Relaxed point defects in Ga3Fe12Rh16 (Fm-3m)

Each is one defect in a periodic cell, named by the atoms that it adds and removes. Nearby atoms may have rearranged, and its site needn't be the most stable one. Unless it was free, the lattice is the bulk crystal's, which may come from another functional.

One interstitial H atom (Fe24Ga6HRh32, net moment 107.3 μB), relaxed in r2SCAN with the lattice free:
63
Lattice="-5.9628 0 5.9668 5.9601 0 5.9641 0 11.934 0" pbc="T T T"
Fe 0.01 2.945 0.011
Fe 0.01 8.983 0.011
Rh -1.489 1.491 1.489
Rh -1.489 10.437 1.489
Fe 0 11.931 2.928
Fe -0.001 2.983 2.982
Fe -0.001 5.964 3.034
Fe -0.001 8.945 2.982
Fe -2.978 11.931 2.98
Rh -4.473 1.489 4.479
Rh -1.486 1.482 4.477
Rh 1.487 1.484 4.476
Rh -1.487 4.479 4.475
Rh 1.484 4.48 4.475
Rh -1.487 7.449 4.475
Rh 1.484 7.448 4.475
Rh -4.473 10.439 4.479
Rh -1.486 10.446 4.477
Rh 1.487 10.444 4.476
Fe -2.981 2.984 5.962
Fe -0.002 3.037 5.96
Fe 2.977 2.989 5.962
Fe -2.928 5.964 5.962
Fe 2.928 5.964 5.96
Fe -2.981 8.944 5.962
Fe -0.002 8.891 5.96
Fe 2.977 8.939 5.962
Fe -3.029 11.931 5.966
Ga -0.001 11.931 5.96
Fe 3.009 11.931 5.982
Rh -1.486 1.485 7.447
Rh 1.483 1.489 7.444
Rh -4.478 4.484 7.449
Rh -1.488 4.479 7.448
Rh 1.483 4.481 7.447
Rh 4.476 4.482 7.446
Rh -4.478 7.444 7.449
Rh -1.488 7.449 7.448
Rh 1.483 7.447 7.447
Rh 4.476 7.446 7.446
Rh -1.486 10.443 7.447
Rh 1.483 10.44 7.444
Rh -4.476 1.487 7.451
Rh -4.476 10.441 7.451
Ga -2.986 2.985 8.94
Fe 0 2.99 8.939
Ga 2.977 2.986 8.944
Fe -2.98 5.964 8.947
Fe -0.004 5.964 8.892
Fe 2.978 5.964 8.944
Ga -2.986 8.943 8.94
Fe 0 8.938 8.939
Ga 2.977 8.942 8.944
Fe -2.991 11.931 8.938
Fe 0.02 11.931 8.951
Rh -1.487 4.47 10.442
Rh 1.48 4.482 10.443
Rh 1.48 7.446 10.443
Rh -1.487 7.458 10.442
Rh -1.467 1.477 10.463
Rh -1.467 10.451 10.463
H -0.555 11.931 10.883
Ga -0.006 5.964 11.926
